Relaxed structures from a DFT study of interstitial Si at the Si core of the Frank partial of vacancy type in SiC (P63mc)

They can include metastable forms and reference structures, such as a clean host or a free molecule. Learned potentials proposed many of the starting structures, and made any amorphous part.

The defect in the dipole's cell (C360Si361, charge +2), relaxed in r2SCAN:
721
Lattice="15.9459 -19.0004 0.0069 16.0182 19.0004 0.1043 0 0 12.3107" pbc="T T T"
C 15.934 -9.078 0.032
C 14.188 -6.495 0.044
Si 24.802 -8.042 0.069
C 19.475 -6.549 0.056
C 24.803 -6.168 0.069
Si 15.971 -5.935 0.055
Si 21.227 -5.873 0.063
C 16.015 -4.064 0.077
C 21.241 -4.003 0.071
C 10.704 -3.711 0.058
Si 17.772 -3.443 0.076
Si 12.539 -3.338 0.083
Si 22.977 -3.327 0.088
C 17.843 -1.569 0.096
C 23.133 -1.425 0.116
Si 16.106 -0.936 0.113
C 28.112 -0.277 0.126
C 16.115 0.93 0.125
C 8.991 2.869 0.113
C 24.697 3.086 0.147
Si 26.554 3.32 0.109
C 14.289 3.413 0.131
C 19.484 3.422 0.085
Si 10.733 3.751 0.138
Si 16.024 4.061 0.11
C 10.691 5.612 0.105
Si 7.125 5.75 0.064
C 16.009 5.934 0.097
Si 23.072 6.332 0.102
Si 12.458 6.38 0.103
Si 17.767 6.575 0.088
C 7.132 7.66 0.064
C 12.471 8.26 0.09
Si 10.664 8.686 0.084
Si 15.993 9.081 0.084
C 10.667 10.573 0.071
C 12.681 -1.512 0.151
Si 10.973 -0.867 0.21
Si 14.378 1.553 0.164
C 11.04 0.921 0.268
Si 9.221 1.027 0.386
Si 24.494 1.273 0.449
Si 6.368 0.229 1.228
C 7.999 -3.323 1.412
Si 4.471 -2.307 1.436
C 4.51 -0.358 1.365
C 16.803 -16.754 1.503
C 18.629 -14.2 1.533
C 13.242 -14.045 1.535
Si 15.044 -13.49 1.536
C 9.733 -11.107 1.538
Si 13.288 -10.829 1.55
C 7.946 -8.39 1.514
Si 11.511 -8.153 1.547
C 6.166 -5.678 1.488
Si 7.971 -5.228 1.471
C 2.641 -2.904 1.471
Si 0.824 0.324 1.47
Si 22.181 1.517 1.482
C 6.36 2.287 1.484
Si 2.685 2.879 1.489
Si 20.417 -13.517 1.553
C 15.045 -11.575 1.553
C 20.406 -11.587 1.576
Si 18.612 -10.998 1.565
C 18.597 -9.098 1.578
C 13.263 -8.939 1.56
C 23.927 -8.745 1.604
Si 16.827 -8.461 1.574
Si 22.118 -8.31 1.593
C 16.837 -6.571 1.591
C 22.116 -6.439 1.599
C 11.513 -6.272 1.558
Si 18.6 -5.942 1.596
Si 13.331 -5.837 1.584
Si 23.865 -5.723 1.607
C 18.635 -4.066 1.609
C 13.386 -3.987 1.618
C 23.845 -3.899 1.614
Si 15.164 -3.422 1.619
Si 20.38 -3.408 1.607
Si 9.815 -3.012 1.601
Si 25.499 -2.984 1.614
C 29.125 -2.935 1.62
C 15.254 -1.557 1.648
C 20.476 -1.541 1.61
Si 18.71 -0.94 1.621
C 30.931 -0.309 1.613
C 18.707 0.926 1.617
C 27.387 2.507 1.643
Si 29.215 3.025 1.631
Si 8.043 3.312 1.628
C 16.892 3.44 1.646
C 22.086 3.36 1.606
Si 23.866 3.809 1.649
Si 18.632 4.059 1.628
C 8.036 5.224 1.615
C 13.372 5.846 1.644
C 18.64 5.932 1.626
Si 25.755 6.001 1.639
Si 9.781 6.102 1.638
Si 15.124 6.541 1.635
Si 20.41 6.514 1.623
C 9.802 7.989 1.625
Si 7.986 8.374 1.605
C 15.125 8.427 1.625
C 20.418 8.392 1.621
Si 23.996 8.726 1.629
Si 13.332 8.945 1.626
Si 18.656 9.08 1.619
C 13.323 10.848 1.616
C 18.645 10.976 1.612
Si 11.515 11.302 1.611
Si 22.204 11.414 1.611
Si 16.863 11.633 1.613
C 11.5 13.225 1.606
C 16.848 13.555 1.605
Si 13.229 14.087 1.611
Si 18.648 14.172 1.595
Si 14.996 16.752 1.602
Si 24.228 -1.123 1.659
Si 13.531 -0.915 1.687
Si 27.27 0.51 1.684
C 13.559 0.927 1.713
Si 16.954 1.564 1.651
C 11.677 3.326 1.687
Si 13.405 3.994 1.668
C 23.933 5.645 1.651
C 9.946 -1.179 1.78
C 25.358 0.403 1.823
Si 11.821 1.511 1.78
C 8.764 -0.07 2.037
C 7.289 -0.564 2.613
Si 7.186 -2.513 2.907
Si 3.591 0.306 2.938
Si 15.902 -16.096 3.049
C 8.83 -5.956 3.029
Si 5.318 -4.949 3.021
C 5.353 -3.005 2.983
C 1.75 -0.325 2.99
C 3.604 2.239 3.017
Si 5.419 2.91 3.034
C 14.067 -16.696 3.06
C 15.926 -14.174 3.07
Si 17.726 -13.555 3.076
Si 12.391 -13.307 3.076
C 17.722 -11.638 3.098
C 12.382 -11.397 3.086
Si 15.946 -10.972 3.095
Si 21.268 -10.886 3.122
Si 10.639 -10.573 3.078
C 15.934 -9.078 3.108
C 21.252 -8.997 3.127
C 10.599 -8.685 3.081
Si 14.175 -8.372 3.103
Si 19.471 -8.439 3.121
Si 24.804 -8.047 3.144
Si 8.846 -7.853 3.054
C 14.188 -6.494 3.121
C 19.475 -6.549 3.133
C 24.807 -6.176 3.142
Si 15.971 -5.935 3.13
Si 21.228 -5.875 3.136
Si 10.657 -5.576 3.096
C 21.244 -4.004 3.143
C 10.704 -3.711 3.136
Si 17.771 -3.443 3.146
Si 22.983 -3.338 3.146
C 17.842 -1.569 3.15
Si 21.349 -0.919 3.136
C 21.346 0.922 3.097
Si 19.557 1.558 3.141
Si 21.238 3.998 3.149
C 5.393 4.875 3.084
Si 7.125 5.75 3.143
C 7.132 7.66 3.143
Si 19.542 11.587 3.149
C 19.533 13.505 3.136
Si 15.941 14.185 3.144
C 15.922 16.114 3.136
Si 17.75 16.75 3.115
Si 26.525 -5.267 3.151
C 16.015 -4.064 3.152
Si 12.539 -3.338 3.16
C 26.5 -3.327 3.156
Si 28.188 -2.338 3.163
C 12.68 -1.513 3.23
C 23.148 -1.428 3.164
Si 16.106 -0.936 3.179
C 28.132 -0.279 3.198
Si 30.022 0.354 3.161
C 16.116 0.929 3.19
Si 14.379 1.553 3.235
C 8.991 2.869 3.191
C 24.679 3.055 3.197
Si 26.574 3.314 3.176
C 14.29 3.413 3.207
C 19.49 3.423 3.163
Si 10.733 3.751 3.216
Si 16.025 4.061 3.186
C 26.597 5.228 3.18
C 10.691 5.611 3.183
C 16.01 5.933 3.174
C 21.276 5.853 3.16
Si 23.069 6.345 3.172
Si 12.459 6.379 3.181
Si 17.768 6.574 3.166
C 23.077 8.209 3.168
C 12.472 8.259 3.168
C 17.77 8.465 3.16
Si 10.665 8.685 3.163
Si 21.321 8.959 3.16
Si 15.994 9.081 3.162
C 10.669 10.571 3.152
C 21.305 10.846 3.151
C 15.978 10.984 3.154
Si 14.18 11.554 3.154
C 14.154 13.496 3.15
Si 10.972 -0.868 3.288
C 11.039 0.921 3.345
Si 24.702 1.23 3.317
Si 9.221 1.027 3.463
Si 6.368 0.229 4.307
C 4.508 -0.357 4.443
Si 7.971 -5.227 4.55
C 7.999 -3.322 4.49
C 2.641 -2.903 4.549
Si 4.47 -2.306 4.514
Si 0.84 0.326 4.542
C 16.81 -16.751 4.579
C 18.631 -14.198 4.61
C 13.243 -14.045 4.612
Si 15.046 -13.488 4.613
Si 20.418 -13.515 4.631
C 15.045 -11.574 4.63
C 9.735 -11.107 4.615
Si 18.612 -10.998 4.642
Si 13.288 -10.829 4.627
C 13.263 -8.939 4.637
C 7.946 -8.393 4.594
Si 11.511 -8.153 4.626
C 11.514 -6.272 4.636
C 6.167 -5.678 4.566
C 20.431 -1.553 4.645
C 6.36 2.288 4.562
Si 2.688 2.881 4.566
C 20.407 -11.584 4.654
C 18.597 -9.099 4.654
C 23.928 -8.738 4.685
Si 16.826 -8.462 4.651
Si 22.116 -8.311 4.669
C 16.834 -6.572 4.667
C 22.114 -6.442 4.675
Si 18.596 -5.946 4.671
Si 13.331 -5.837 4.661
Si 23.865 -5.737 4.673
C 18.624 -4.071 4.682
C 13.388 -3.987 4.695
C 23.849 -3.921 4.674
Si 15.167 -3.421 4.695
Si 20.364 -3.419 4.67
Si 9.816 -3.012 4.679
Si 25.491 -2.99 4.684
C 29.134 -2.934 4.697
C 15.262 -1.556 4.722
Si 24.2 -1.148 4.703
Si 18.684 -0.939 4.678
C 30.963 -0.306 4.677
Si 27.298 0.512 4.747
C 18.689 0.927 4.676
Si 22.131 1.536 4.68
Si 16.944 1.566 4.716
C 27.39 2.501 4.715
Si 29.222 3.026 4.706
Si 8.043 3.312 4.706
C 16.89 3.441 4.722
C 22.079 3.378 4.691
Si 23.862 3.838 4.711
Si 13.405 3.994 4.745
Si 18.632 4.059 4.705
C 8.036 5.224 4.693
C 23.932 5.661 4.708
C 13.372 5.847 4.722
C 18.641 5.931 4.704
Si 25.758 6.002 4.721
Si 9.781 6.103 4.715
Si 15.124 6.541 4.712
Si 20.414 6.508 4.703
C 9.801 7.99 4.703
Si 7.986 8.377 4.685
C 15.124 8.428 4.703
C 20.421 8.387 4.7
Si 23.996 8.72 4.71
Si 13.33 8.947 4.704
Si 18.657 9.078 4.698
C 13.32 10.852 4.695
C 18.646 10.975 4.69
Si 11.512 11.306 4.693
Si 22.204 11.414 4.689
Si 16.864 11.633 4.691
C 11.496 13.24 4.694
C 16.849 13.556 4.683
Si 13.234 14.089 4.69
Si 18.648 14.173 4.673
Si 15.009 16.753 4.677
Si 13.536 -0.915 4.762
C 25.377 0.364 4.81
C 13.561 0.927 4.787
C 11.677 3.326 4.764
C 9.946 -1.179 4.858
Si 11.822 1.51 4.856
C 8.764 -0.07 5.115
C 7.289 -0.564 5.691
Si 24.284 1.357 5.89
Si 7.186 -2.513 5.985
Si 3.591 0.307 6.019
C 14.079 -16.688 6.136
Si 15.911 -16.089 6.126
C 15.929 -14.169 6.147
Si 8.847 -7.854 6.132
C 8.831 -5.956 6.106
Si 5.318 -4.949 6.099
C 5.353 -3.005 6.061
C 22.994 -1.544 6.116
C 1.748 -0.323 6.072
C 3.604 2.24 6.095
Si 5.419 2.91 6.112
Si 17.729 -13.553 6.153
Si 12.391 -13.301 6.153
C 17.723 -11.636 6.176
C 12.385 -11.394 6.164
Si 15.947 -10.971 6.172
Si 21.269 -10.883 6.202
Si 10.639 -10.577 6.158
C 15.934 -9.077 6.186
C 21.253 -8.99 6.207
C 10.599 -8.688 6.16
Si 14.175 -8.372 6.181
Si 19.467 -8.443 6.199
Si 24.798 -8.034 6.23
C 19.466 -6.557 6.211
C 14.187 -6.494 6.198
C 24.797 -6.147 6.232
Si 15.97 -5.935 6.208
Si 21.214 -5.888 6.211
Si 10.657 -5.575 6.174
Si 26.519 -5.255 6.239
C 16.016 -4.064 6.23
C 21.213 -4.029 6.214
C 10.705 -3.711 6.214
Si 17.772 -3.444 6.224
Si 22.937 -3.391 6.178
Si 12.541 -3.338 6.238
C 26.485 -3.26 6.244
Si 28.218 -2.322 6.238
C 17.849 -1.568 6.23
Si 21.24 -0.935 6.175
C 28.227 -0.269 6.227
Si 30.076 0.361 6.218
C 21.212 0.903 6.19
Si 19.485 1.553 6.224
C 24.697 3.1 6.221
Si 26.555 3.314 6.241
C 19.48 3.421 6.245
Si 21.236 3.989 6.24
C 5.393 4.875 6.162
Si 7.125 5.751 6.221
C 21.276 5.843 6.246
Si 17.767 6.574 6.243
C 7.131 7.661 6.221
C 23.08 8.19 6.25
C 12.469 8.263 6.245
C 17.77 8.465 6.237
Si 10.661 8.689 6.24
Si 21.324 8.953 6.239
Si 15.993 9.081 6.24
C 10.663 10.579 6.23
C 21.307 10.842 6.229
C 15.978 10.984 6.232
Si 14.181 11.555 6.233
Si 19.543 11.585 6.227
C 14.156 13.499 6.229
C 19.534 13.505 6.213
Si 15.943 14.187 6.223
C 15.923 16.118 6.217
Si 17.751 16.751 6.194
C 12.683 -1.512 6.307
Si 16.108 -0.936 6.257
C 16.113 0.93 6.264
Si 14.377 1.553 6.311
C 8.992 2.869 6.269
C 14.288 3.413 6.284
Si 10.733 3.751 6.293
Si 16.023 4.061 6.262
C 26.608 5.228 6.255
C 10.691 5.612 6.261
C 16.009 5.934 6.251
Si 23.075 6.317 6.26
Si 12.458 6.381 6.258
Si 10.974 -0.868 6.365
C 11.041 0.921 6.422
Si 9.222 1.027 6.541
Si 6.368 0.23 7.385
C 4.508 -0.357 7.521
C 23.741 0.721 7.493
C 6.167 -5.679 7.644
Si 7.971 -5.228 7.627
C 8 -3.322 7.567
C 2.641 -2.902 7.628
Si 4.471 -2.306 7.592
Si 0.833 0.328 7.63
C 6.36 2.288 7.64
Si 2.688 2.882 7.645
C 16.808 -16.749 7.66
C 18.631 -14.197 7.688
C 13.252 -14.032 7.689
Si 15.052 -13.481 7.691
Si 20.418 -13.515 7.709
C 15.048 -11.57 7.708
C 20.407 -11.584 7.732
C 9.729 -11.12 7.693
Si 18.611 -10.998 7.721
Si 13.289 -10.828 7.706
C 18.595 -9.099 7.734
C 13.264 -8.938 7.715
Si 16.825 -8.462 7.73
C 7.946 -8.396 7.671
Si 22.121 -8.298 7.749
Si 11.512 -8.153 7.703
C 16.833 -6.573 7.746
C 11.514 -6.272 7.714
Si 13.331 -5.836 7.739
Si 23.636 -1.133 7.745
Si 22.039 1.472 7.738
C 23.925 -8.736 7.761
C 22.12 -6.414 7.755
Si 18.594 -5.947 7.751
Si 23.869 -5.681 7.765
C 18.624 -4.071 7.763
C 13.389 -3.987 7.773
C 23.838 -3.798 7.768
Si 15.168 -3.421 7.773
Si 20.365 -3.424 7.76
Si 9.816 -3.012 7.756
Si 25.503 -2.918 7.769
C 29.133 -2.926 7.779
C 15.264 -1.555 7.802
C 20.444 -1.557 7.757
Si 13.537 -0.915 7.841
Si 18.682 -0.942 7.773
C 30.943 -0.301 7.774
Si 27.53 0.577 7.764
C 18.655 0.924 7.768
Si 16.924 1.564 7.802
C 27.408 2.538 7.786
Si 29.239 3.052 7.784
Si 8.044 3.312 7.784
C 11.677 3.326 7.841
C 22.086 3.313 7.773
C 16.883 3.441 7.801
Si 23.878 3.733 7.81
Si 13.405 3.995 7.822
Si 18.624 4.061 7.784
C 8.035 5.225 7.771
C 23.935 5.594 7.8
C 13.371 5.848 7.799
C 18.638 5.933 7.782
Si 25.754 5.981 7.797
Si 9.78 6.103 7.793
Si 15.123 6.541 7.79
Si 20.411 6.51 7.78
C 9.799 7.992 7.78
Si 7.984 8.379 7.762
C 15.123 8.428 7.78
C 20.419 8.388 7.777
Si 23.997 8.716 7.786
Si 13.33 8.947 7.782
Si 18.656 9.078 7.775
C 13.32 10.852 7.772
C 18.645 10.975 7.767
Si 11.514 11.309 7.768
Si 22.205 11.412 7.767
Si 16.864 11.634 7.769
C 11.498 13.239 7.765
C 16.849 13.556 7.762
Si 13.235 14.092 7.768
Si 18.649 14.173 7.751
Si 15.008 16.758 7.76
C 9.948 -1.179 7.935
C 13.561 0.928 7.865
Si 11.823 1.51 7.934
C 8.765 -0.07 8.193
Si 25.388 0.174 8.159
C 7.29 -0.564 8.768
C 5.353 -3.005 9.139
Si 7.187 -2.513 9.063
Si 3.59 0.307 9.097
C 14.068 -16.687 9.219
Si 15.905 -16.091 9.207
C 15.927 -14.171 9.226
Si 17.728 -13.554 9.232
Si 12.389 -13.305 9.232
C 12.384 -11.396 9.241
Si 10.638 -10.579 9.232
C 10.599 -8.689 9.236
Si 8.847 -7.855 9.208
C 8.831 -5.957 9.183
Si 5.319 -4.949 9.176
C 1.747 -0.324 9.153
C 3.603 2.24 9.174
Si 5.419 2.91 9.19
C 5.393 4.875 9.24
C 17.722 -11.637 9.255
Si 15.947 -10.971 9.252
Si 21.268 -10.882 9.277
C 15.934 -9.078 9.265
C 21.253 -8.988 9.281
Si 14.175 -8.372 9.259
Si 19.468 -8.44 9.277
Si 24.797 -8.031 9.299
C 19.469 -6.553 9.288
C 14.187 -6.494 9.277
C 24.795 -6.144 9.299
Si 15.97 -5.935 9.287
Si 21.217 -5.879 9.298
Si 10.657 -5.575 9.252
Si 26.516 -5.251 9.302
C 16.015 -4.064 9.309
C 21.22 -4.016 9.305
C 10.705 -3.711 9.291
Si 17.772 -3.445 9.307
Si 12.541 -3.338 9.316
C 26.477 -3.263 9.297
Si 28.2 -2.314 9.321
C 17.847 -1.569 9.32
Si 16.107 -0.936 9.341
Si 21.232 -0.937 9.339
Si 30.041 0.364 9.341
C 21.193 0.897 9.264
Si 19.472 1.555 9.304
C 8.992 2.869 9.346
Si 26.554 3.301 9.35
C 19.478 3.422 9.32
Si 21.235 3.989 9.309
Si 16.021 4.061 9.342
C 26.605 5.22 9.334
C 10.691 5.612 9.338
Si 7.125 5.751 9.298
C 21.275 5.843 9.314
C 16.008 5.934 9.329
Si 23.077 6.313 9.329
Si 12.457 6.381 9.336
Si 17.766 6.575 9.321
C 7.131 7.662 9.297
C 23.081 8.187 9.323
C 12.468 8.263 9.323
C 17.769 8.465 9.315
Si 10.661 8.69 9.318
Si 21.324 8.952 9.315
Si 15.993 9.081 9.317
C 10.662 10.58 9.305
C 21.308 10.841 9.306
C 15.978 10.985 9.309
Si 14.181 11.556 9.31
Si 19.543 11.585 9.304
C 14.156 13.5 9.306
C 19.534 13.504 9.291
Si 15.943 14.188 9.301
C 15.922 16.118 9.296
Si 17.75 16.751 9.273
Si 22.939 -3.345 9.353
C 12.684 -1.512 9.385
C 22.999 -1.476 9.41
Si 10.975 -0.868 9.443
C 28.151 -0.258 9.376
C 16.106 0.93 9.353
Si 14.373 1.553 9.394
C 24.702 3.049 9.388
C 14.286 3.413 9.363
Si 10.733 3.751 9.371
C 11.042 0.921 9.5
Si 9.223 1.027 9.619
Si 24.381 1.291 9.891
Si 6.368 0.23 10.462
C 8 -3.322 10.645
C 4.508 -0.357 10.599
C 16.805 -16.752 10.738
C 7.946 -8.396 10.747
C 6.167 -5.679 10.721
Si 7.971 -5.228 10.704
C 2.641 -2.903 10.705
Si 4.47 -2.306 10.67
Si 0.83 0.326 10.709
Si 22.099 1.523 10.737
C 6.36 2.287 10.718
Si 2.686 2.881 10.723
C 18.63 -14.198 10.766
C 13.24 -14.046 10.768
Si 15.043 -13.49 10.769
Si 20.417 -13.516 10.786
C 15.045 -11.574 10.786
C 20.407 -11.584 10.808
C 9.734 -11.112 10.77
Si 18.612 -10.997 10.799
Si 13.288 -10.829 10.782
C 18.597 -9.098 10.812
C 13.263 -8.939 10.793
C 23.926 -8.737 10.836
Si 16.826 -8.462 10.808
Si 22.117 -8.307 10.827
Si 11.511 -8.154 10.779
C 16.834 -6.573 10.824
C 22.114 -6.436 10.833
C 11.514 -6.272 10.791
Si 18.595 -5.946 10.83
Si 13.331 -5.837 10.817
Si 23.861 -5.717 10.849
C 18.623 -4.072 10.845
Si 9.816 -3.012 10.833
C 22.079 3.366 10.846
C 8.035 5.224 10.848
Si 7.985 8.379 10.838
C 13.319 10.852 10.849
C 18.645 10.975 10.845
Si 11.512 11.309 10.841
Si 22.205 11.413 10.844
Si 16.864 11.633 10.846
C 11.495 13.241 10.832
C 16.849 13.555 10.839
Si 13.23 14.093 10.844
Si 18.649 14.172 10.828
Si 15 16.755 10.839
C 13.388 -3.987 10.851
C 23.839 -3.895 10.858
Si 15.168 -3.421 10.853
Si 20.362 -3.42 10.851
Si 25.48 -2.96 10.85
C 29.125 -2.928 10.855
C 15.263 -1.556 10.884
C 20.423 -1.559 10.873
Si 24.194 -1.101 10.918
Si 13.536 -0.915 10.921
Si 18.677 -0.941 10.869
C 30.942 -0.306 10.859
C 13.561 0.928 10.948
C 18.661 0.925 10.853
Si 16.929 1.565 10.886
C 27.378 2.507 10.884
Si 29.21 3.024 10.868
Si 8.044 3.312 10.861
C 11.677 3.326 10.92
C 16.885 3.441 10.879
Si 23.869 3.806 10.906
Si 13.405 3.995 10.901
Si 18.627 4.061 10.862
C 23.935 5.639 10.884
C 13.371 5.847 10.877
C 18.639 5.933 10.859
Si 25.76 5.994 10.874
Si 9.78 6.103 10.87
Si 15.123 6.541 10.868
Si 20.412 6.509 10.855
C 9.8 7.99 10.858
C 15.123 8.428 10.858
C 20.42 8.388 10.853
Si 23.997 8.717 10.862
Si 13.33 8.947 10.86
Si 18.657 9.078 10.852
C 9.947 -1.179 11.012
Si 27.212 0.538 10.955
Si 11.823 1.51 11.014
C 25.262 0.436 11.239
C 8.765 -0.07 11.27
C 7.289 -0.564 11.846
Si 7.187 -2.514 12.14
C 5.353 -3.006 12.216
C 1.746 -0.326 12.229
Si 3.589 0.306 12.174
C 14.062 -16.696 12.295
Si 15.898 -16.096 12.284
C 15.924 -14.174 12.303
Si 17.725 -13.556 12.309
Si 12.39 -13.303 12.309
C 17.721 -11.638 12.332
C 12.385 -11.394 12.319
Si 15.946 -10.973 12.328
Si 10.64 -10.575 12.311
C 10.599 -8.686 12.314
Si 14.174 -8.372 12.337
Si 8.847 -7.853 12.285
C 8.831 -5.956 12.26
Si 10.657 -5.575 12.329
Si 5.318 -4.949 12.253
C 21.263 0.912 12.305
C 3.603 2.238 12.251
Si 5.418 2.91 12.267
C 5.393 4.875 12.317
Si 17.748 16.75 12.35
Si 21.268 -10.885 12.355
C 21.252 -8.995 12.36
Si 19.471 -8.438 12.355
Si 26.522 -5.261 12.384
C 26.492 -3.319 12.38
Si 28.179 -2.333 12.399
Si 21.33 -0.922 12.379
Si 30.008 0.355 12.401
Si 19.519 1.554 12.369
Si 21.234 3.999 12.387
C 26.606 5.235 12.415
C 21.274 5.853 12.396
C 23.079 8.2 12.403
C 17.77 8.465 12.392
Si 21.322 8.957 12.392
C 21.306 10.844 12.384
C 15.978 10.984 12.386
Si 14.18 11.555 12.387
Si 19.542 11.586 12.382
C 14.153 13.498 12.382
C 19.534 13.505 12.369
Si 15.941 14.186 12.377
C 15.919 16.115 12.372
